Relaxed surfaces of NiCo3Ge6Te6 (R-3)

Miller indices refer to the conventional cell with roughly a = 12.3 Å, c = 15.1 Å. A slab's termination, or an adsorbate's site, needn't be the most stable one. Unless it was free, the lattice is the bulk crystal's, which may come from another functional.

A (10-11) slab (12 Co, 24 Ge, 4 Ni and 24 Te atoms, net moment 3.1 μB), relaxed in r2SCAN with the first 32 atoms held:
64
Lattice="8.756 0 0 -0.0205 8.756 0 0 0 30.5121" pbc="T T F"
Te 8.697 5.699 11.521
Te 3.035 4.305 11.561
Ge 8.635 2.793 11.668
Ge 5.777 4.33 11.806
Ni 2.075 2.08 12.345
Co 6.52 2.19 12.427
Co 6.458 6.501 12.403
Co 2.147 6.525 12.455
Ge 4.316 7.121 13.143
Ge 1.382 8.638 13.057
Te 7.385 8.71 13.231
Te 4.297 1.294 13.308
Ge 7.111 2.872 14.6
Te 1.284 3.038 14.568
Te 7.349 5.616 14.626
Ge 1.523 5.781 14.594
Te 4.336 7.359 15.886
Te 1.227 8.7 15.962
Ge 7.251 0.015 16.137
Ge 4.317 1.533 16.051
Co 6.486 2.128 16.738
Co 2.175 2.152 16.79
Co 2.113 6.463 16.766
Ni 6.558 6.574 16.849
Ge 2.856 4.323 17.388
Ge -0.001 5.86 17.525
Te 5.598 4.349 17.633
Te 8.692 2.954 17.673
Ge 2.773 1.388 18.904
Te 5.679 1.241 18.973
Ge 5.839 7.245 19.045
Te 2.934 7.392 18.977
Te 4.41 7.376 6.954
Te 1.18 8.704 7.15
Ge 4.343 1.347 7.501
Ge 7.327 8.707 7.737
Co 2.175 6.51 8.041
Co 6.483 2.028 8.117
Co 2.221 2.066 8.096
Ni 6.527 6.627 8.217
Ge 2.881 4.305 8.477
Ge -0.01 5.875 8.627
Te 8.741 2.972 8.788
Te 5.622 4.364 8.765
Ge 2.79 1.367 10.177
Te 2.953 7.385 10.237
Te 5.649 1.219 10.309
Ge 5.785 7.232 10.33
Te 8.643 5.647 20.314
Te 2.991 4.259 20.37
Ge 8.624 2.78 20.483
Ge 5.725 4.293 20.62
Ni 2.059 2.018 21.092
Co 6.401 6.473 21.15
Co 6.486 2.156 21.166
Co 2.073 6.495 21.206
Ge 1.257 8.616 21.421
Ge 4.259 7.206 21.698
Te 7.432 8.692 21.97
Te 4.262 1.173 22.232
Ge 7.272 3.049 23.153
Ge 1.282 5.756 23.329
Te 1.212 2.902 23.383
Te 7.097 5.698 23.513

A (10-11) slab (12 Co, 24 Ge, 4 Ni and 24 Te atoms, net moment 3.3 μB), relaxed in r2SCAN with the first 32 atoms held:
64
Lattice="8.756 0 0 -0.0205 8.756 0 0 0 30.5403" pbc="T T F"
Te 1.304 3.058 11.549
Ge 7.131 2.893 11.581
Te 7.37 5.636 11.608
Ge 1.543 5.802 11.575
Te 4.356 7.38 12.867
Te 1.248 8.72 12.944
Ge 4.337 1.553 13.033
Ge 7.272 0.036 13.119
Co 6.507 2.149 13.72
Co 2.133 6.484 13.748
Co 2.196 2.173 13.772
Ni 6.579 6.594 13.831
Ge 2.876 4.344 14.369
Ge 0.019 5.88 14.507
Te 5.619 4.369 14.614
Te 8.713 2.974 14.654
Ge 2.794 1.409 15.886
Te 5.7 1.261 15.955
Ge 5.86 7.265 16.027
Te 2.954 7.413 15.958
Te 3.035 4.305 17.299
Te 8.697 5.699 17.258
Ge 8.635 2.793 17.406
Ge 5.777 4.33 17.544
Ni 2.075 2.08 18.082
Co 6.458 6.501 18.141
Co 6.52 2.19 18.165
Co 2.147 6.525 18.193
Ge 1.382 8.638 18.794
Ge 4.316 7.121 18.88
Te 4.297 1.294 19.045
Te 7.385 8.71 18.969
Te 5.745 1.416 7.112
Ge 2.859 1.454 7.135
Te 2.866 7.422 7.124
Ge 5.561 7.453 7.468
Te 8.664 5.584 8.33
Te 3.114 4.294 8.507
Ge 8.642 2.879 8.874
Ge 5.69 4.317 9.141
Ni 2.099 2.068 9.349
Co 6.514 2.194 9.447
Co 2.118 6.492 9.422
Co 6.423 6.481 9.403
Ge 1.382 8.616 9.939
Ge 4.257 7.14 10.075
Te 7.39 8.685 10.19
Te 4.29 1.276 10.277
Te 1.224 3.017 20.233
Ge 7.122 2.835 20.325
Te 7.349 5.585 20.317
Ge 1.461 5.745 20.268
Te 4.39 7.401 21.784
Te 1.253 8.712 21.766
Ge 4.39 1.55 21.912
Ge 7.29 0.025 22.086
Co 2.182 2.245 22.389
Co 6.573 2.21 22.445
Co 2.124 6.422 22.351
Ni 6.641 6.509 22.484
Ge 2.978 4.353 22.75
Ge 0.038 5.772 23.077
Te 5.571 4.345 23.403
Te 0.007 3.03 23.548

A (0001) slab (18 Co, 36 Ge, 6 Ni and 36 Te atoms, net moment 5.7 μB), relaxed in r2SCAN:
96
Lattice="12.3974 0 0 6.1987 10.7364 0 0 0 29.418" pbc="T T F"
Te 13.3 5.379 7.255
Te 17.14 8.978 7.275
Te 10.822 7.127 7.42
Te 8.258 1.267 7.948
Te 3.006 2.919 7.963
Te 7.299 6.489 7.96
Co 6.164 0.062 8.606
Co 9.431 5.373 8.602
Co 15.427 5.395 8.571
Ni 18.442 10.571 8.707
Ge 15.662 7.643 9.012
Ge 11.463 4.465 9.066
Ge 10.726 9.304 9.087
Ge 5.25 5.331 9.403
Ge 5.058 1.879 9.509
Ge 8.26 3.554 9.5
Ge 7.508 8.967 9.487
Ge 16.341 10.73 9.604
Ge 13.252 1.752 9.657
Ge 13.469 9.982 10.429
Ge 14.387 4.725 10.494
Ge 9.325 6.616 10.495
Ni 6.182 3.601 10.797
Co 12.41 3.57 10.936
Co 9.385 8.899 10.913
Co 15.462 8.96 10.914
Te 5.408 7.857 11.118
Te 2.988 0.708 11.165
Te 10.232 2.288 11.195
Te 7.077 1.64 12.166
Te 4.087 3.76 12.208
Te 7.404 5.318 12.205
Te 11.159 5.4 12.229
Te 14.55 6.947 12.209
Te 11.539 9.101 12.245
Te 13.333 2.983 13.193
Te 8.341 8.433 13.171
Te 15.529 10.047 13.18
Co 3.132 1.775 13.486
Co 9.261 1.824 13.49
Co 6.187 7.146 13.472
Ni 12.415 7.146 13.598
Ge 5.172 0.695 13.934
Ge 9.173 4.126 13.939
Ge 4.23 5.918 13.917
Ge 2.066 0.033 14.595
Ge 11.308 1.78 14.602
Ge 5.191 8.925 14.593
Ge 13.486 5.377 14.816
Ge 10.332 7.124 14.823
Ge 13.405 8.969 14.825
Ge 8.167 1.24 15.501
Ge 3.225 3.032 15.479
Ge 7.225 6.463 15.484
Ni 12.38 0.011 15.82
Co 6.211 0.012 15.946
Co 3.137 5.333 15.928
Co 9.265 5.383 15.932
Te 11.461 4.175 16.225
Te 15.465 7.847 16.238
Te 10.255 9.461 16.247
Te 10.245 0.211 17.209
Te 1.238 1.758 17.189
Te 4.994 1.84 17.213
Te 8.311 3.398 17.21
Te 7.057 8.793 17.173
Te 5.32 5.518 17.252
Te 14.563 4.87 18.223
Te 9.41 6.45 18.253
Te 13.188 10.037 18.3
Co 12.385 3.588 18.482
Co 15.531 8.934 18.504
Co 9.211 8.995 18.505
Ni 6.215 3.557 18.621
Ge 3.072 0.542 18.923
Ge 10.408 2.432 18.924
Ge 5.127 7.912 18.989
Ge 11.542 5.406 19.761
Ge 14.653 7.164 19.814
Ge 4.137 3.603 19.918
Ge 7.339 5.278 19.909
Ge 11.088 8.927 19.931
Ge 7.147 1.827 20.015
Ge 7.87 8.59 20.331
Ge 13.331 2.693 20.352
Ge 15.332 10.251 20.406
Ni 12.552 7.323 20.711
Co 2.966 1.785 20.816
Co 9.367 1.763 20.847
Co 6.234 7.096 20.812
Te 5.098 0.669 21.458
Te 9.392 4.239 21.455
Te 4.139 5.891 21.47
Te 1.575 0.031 21.998
Te 13.854 8.916 22.143
Te 11.495 1.779 22.163

A (01-12) slab (12 Co, 24 Ge, 4 Ni and 24 Te atoms, net moment 2.9 μB), relaxed in r2SCAN with the first 22 atoms held:
64
Lattice="8.756 0 0 0 12.3974 0 0 0 25.8817" pbc="T T F"
Co 6.499 3.089 11.343
Co 6.527 9.328 11.323
Co 2.188 3.069 11.396
Co 2.216 9.309 11.377
Te 7.39 0.892 12.291
Ge 4.357 3.005 12.303
Te 5.72 7.122 12.278
Ge 2.814 7.275 12.334
Ge 1.563 1.032 12.385
Te 8.733 9.253 12.568
Ge 1.423 4.14 13.314
Ge 2.897 10.424 13.333
Te 7.426 4.067 13.488
Te 5.639 10.269 13.524
Te 4.377 1.236 14.414
Ni 2.095 6.199 14.362
Ge 8.655 7.182 14.388
Co 2.154 12.378 14.404
Ni 6.599 0 14.541
Te 4.318 4.962 14.489
Co 6.541 6.219 14.499
Ge 0.039 11.415 14.516
Te 5.839 4.12 7.344
Te 7.313 10.302 7.267
Ge 1.249 10.55 7.316
Ge 3.072 4.376 7.415
Te 4.428 7.518 8.116
Te 4.288 11.34 8.311
Ni 2.014 0.05 8.42
Ge 8.62 0.839 8.351
Co 2.241 6.232 8.444
Co 6.543 0.024 8.46
Ni 6.573 6.227 8.521
Ge 0.033 5.616 8.555
Te 3.068 2.174 9.148
Te 1.293 8.409 9.181
Ge 5.81 2.05 9.34
Ge 7.278 8.316 9.352
Te 8.724 3.256 10.082
Ge 4.362 9.428 10.304
Ge 5.857 5.093 10.408
Ge 7.127 11.349 10.37
Te 3.038 5.254 10.48
Te 1.28 11.469 10.505
Te 3.042 8.318 15.276
Te 1.272 2.14 15.362
Ge 5.787 8.154 15.508
Ge 7.303 2.061 15.555
Te 8.698 9.385 16.397
Ge 7.182 5.254 16.601
Ge 4.445 3.17 16.684
Te 1.32 5.391 16.715
Ge 5.901 11.432 16.673
Te 2.97 11.582 16.711
Co 6.652 3.125 17.426
Co 2.208 9.241 17.444
Co 6.438 9.253 17.415
Co 2.171 3.105 17.506
Ge 4.353 9.161 18.058
Ge 3.189 1.282 18.494
Te 5.905 1.013 18.626
Te 7.155 7.148 18.649
Ge 1.252 7.417 18.564
Te 8.725 3.092 18.831

A (11-20) slab (12 Co, 24 Ge, 4 Ni and 24 Te atoms, net moment 0.4 μB), relaxed in r2SCAN:
64
Lattice="8.756 0 0 -0.041 12.3683 0 0 0 26.6574" pbc="T T F"
Te 1.869 6.222 7.615
Co 2.255 8.796 7.616
Te 3.012 11.192 7.888
Te 4.318 2.858 8.025
Ge 0.083 9.077 8.136
Ge 5.832 10.924 8.409
Ge 6.602 4.481 8.462
Te 7.593 1.838 8.717
Te 5.594 8.045 8.657
Ni 2.463 4.087 9.026
Ge 1.5 1.94 9.328
Ge 3.097 8.155 9.544
Ge 4.437 0.883 10.09
Te 0.014 11.049 10.129
Ge 4.25 5.156 10.231
Co 6.396 6.062 10.239
Co 2.206 12.326 10.21
Co 6.54 12.291 10.223
Te 8.642 7.287 10.263
Co 2.166 6.221 10.36
Te 1.182 4.082 11.243
Te 3.143 10.277 11.324
Ge 7.234 4.39 11.449
Ge 5.836 10.608 11.543
Te 4.389 2.954 12.007
Ge 1.555 0.96 12.252
Te 5.64 7.224 12.347
Ge 8.633 9.216 12.272
Te 7.473 0.984 12.363
Ge 2.8 7.097 12.366
Co 2.178 2.975 13.318
Ni 6.606 3.181 13.297
Co 6.537 9.393 13.339
Ni 2.109 9.188 13.361
Te 3.075 5.145 14.31
Ge 5.915 5.272 14.292
Te 1.242 11.385 14.295
Ge 0.082 3.152 14.385
Ge 7.16 11.409 14.406
Te 4.326 9.414 14.65
Ge 2.879 1.76 15.115
Ge 1.481 7.978 15.208
Te 5.572 2.091 15.333
Te 7.533 8.286 15.414
Co 6.549 6.147 16.298
Co 6.509 0.042 16.447
Co 2.175 0.078 16.435
Te 0.073 5.082 16.394
Co 2.319 6.306 16.418
Ge 4.465 7.213 16.426
Te 8.701 1.319 16.529
Ge 4.278 11.485 16.568
Ge 5.618 4.213 17.113
Ge 7.215 10.428 17.33
Ni 6.252 8.281 17.632
Te 1.122 10.53 17.941
Te 3.122 4.323 18.001
Ge 2.883 1.445 18.249
Ge 2.113 7.887 18.195
Ge 8.632 3.292 18.522
Te 4.397 9.51 18.632
Te 5.703 1.177 18.77
Co 6.46 3.572 19.041
Te 6.846 6.146 19.042
